Relaxed structures: Fm-3m CsF(100) on R-3m LiRhO2(10-14)

2 cells of CsF(100) on 2 of LiRhO2(10-14), with [010] along [20-2-1]; the film is strained by +2.0% and −2.1% in the plane and +0.3% along its normal. The learned potential PET-MAD placed the film on the substrate, for up to three pairs of terminations. DFT then relaxed up to 6 Å on each side of the interface, with the rest of the substrate held and the rest of the film rigid, and the same atoms of each slab alone.

The interface (14 Cs, 14 F, 18 Li, 36 O and 18 Rh atoms), relaxed in r2SCAN+rVV10:
100
Lattice="0 5.8283 0 -6.0686 0 0 0 0 50.4" pbc="T T F"
O -4.555 0.586 6.601
O -1.521 0.586 6.601
Rh -3.039 1.934 6.556
Rh -0.005 1.934 6.556
O -4.556 3.357 6.617
O -1.521 3.357 6.617
Li -3.038 4.983 6.601
Li -0.004 4.983 6.601
O -3.035 2.118 8.533
O 0 2.118 8.533
Li -4.563 0.556 8.599
Li -1.529 0.556 8.599
Rh -4.552 3.495 8.657
Rh -1.518 3.495 8.657
O -3.034 4.878 8.72
O 0 4.878 8.72
O -4.55 3.695 10.744
O -1.516 3.695 10.744
O -4.55 0.66 10.791
O -1.516 0.66 10.791
Li -3.048 2.197 10.823
Li -0.013 2.197 10.823
Rh -3.034 5.09 10.758
Rh 0 5.09 10.758
Rh -4.551 0.844 12.848
Rh -1.517 0.844 12.848
Li -4.551 3.758 12.848
Li -1.517 3.758 12.848
O -3.034 5.278 12.801
O 0 5.278 12.801
O -3.034 2.237 12.896
O 0 2.237 12.896
O -4.551 1.03 14.901
O -1.517 1.03 14.901
Rh -3.034 2.424 14.948
Rh 0 2.424 14.948
Li -3.034 5.338 14.948
Li 0 5.338 14.948
O -4.551 3.817 14.996
O -1.517 3.817 14.996
Li -4.551 1.089 17.048
Li -1.517 1.089 17.048
O -3.034 2.61 17.001
O 0 2.61 17.001
Rh -4.551 4.003 17.048
Rh -1.517 4.003 17.048
O -3.034 5.397 17.096
O 0 5.397 17.096
Li -3.034 2.624 19.065
Li 0 2.648 19.123
O -4.55 4.191 19.103
O -1.518 4.191 19.103
Rh 0 5.587 19.145
O -4.553 1.159 19.212
O -1.515 1.159 19.212
Rh -3.034 5.589 19.152
O -6.068 5.779 21.169
O -3.033 5.774 21.172
Rh -4.549 1.322 21.294
Rh -1.518 1.322 21.294
Li -4.502 4.242 21.315
Li -1.566 4.241 21.315
O -3.033 2.698 21.409
O -6.068 2.711 21.461
Li 0 5.489 23
O -4.541 1.442 23.34
O -1.524 1.442 23.34
Rh -3.033 2.884 23.373
O -4.564 4.228 23.366
O -1.502 4.228 23.366
Rh -6.067 2.857 23.473
Li -3.031 5.736 23.783
F -6.064 2.927 25.653
Cs -6.063 0.02 25.785
F -3.03 0.014 25.845
Cs -3.027 2.948 26.073
Cs -3.024 0.02 28.809
Cs -6.057 2.93 28.789
F -6.058 0.016 28.862
F -3.022 2.933 28.905
Cs -6.056 0.015 31.808
F -3.021 0.015 31.808
F -6.056 2.929 31.808
Cs -3.021 2.929 31.808
F -6.056 0.015 34.792
Cs -3.021 0.015 34.792
Cs -6.056 2.929 34.792
F -3.021 2.929 34.792
Cs -6.056 0.015 37.777
F -3.021 0.015 37.777
F -6.056 2.929 37.777
Cs -3.021 2.929 37.777
F -6.063 0.023 40.837
Cs -3.013 0.023 40.769
Cs -6.047 2.937 40.769
F -3.029 2.937 40.837
F -3.027 0.016 43.674
F -6.061 2.93 43.674
Cs -6.056 0.016 43.786
Cs -3.022 2.93 43.786

The strained slab of Fm-3m CsF(100) alone (14 Cs and 14 F atoms), relaxed in r2SCAN+rVV10:
28
Lattice="0 5.8283 0 -6.0686 0 0 0 0 32" pbc="T T F"
Cs -6.029 0.031 6.988
Cs -2.992 2.945 7.031
F -3.001 0.04 7.125
F -6.034 2.95 7.122
F -6.058 -0.001 9.958
Cs -3.015 0.011 10.036
Cs -6.038 2.918 10.031
F -3.012 2.923 9.975
Cs -6.042 0.002 13.034
F -3.008 0.002 13.034
F -6.042 2.916 13.034
Cs -3.008 2.916 13.034
F -6.042 0.002 16.018
Cs -3.008 0.002 16.018
Cs -6.042 2.916 16.018
F -3.008 2.916 16.018
Cs -6.042 0.002 19.003
F -3.008 0.002 19.003
F -6.042 2.916 19.003
Cs -3.008 2.916 19.003
Cs -2.999 0.01 21.995
Cs -6.033 2.924 21.995
F -6.05 0.01 22.064
F -3.015 2.924 22.064
F -3.013 0.003 24.9
F -6.048 2.917 24.9
Cs -6.043 0.003 25.012
Cs -3.009 2.917 25.012
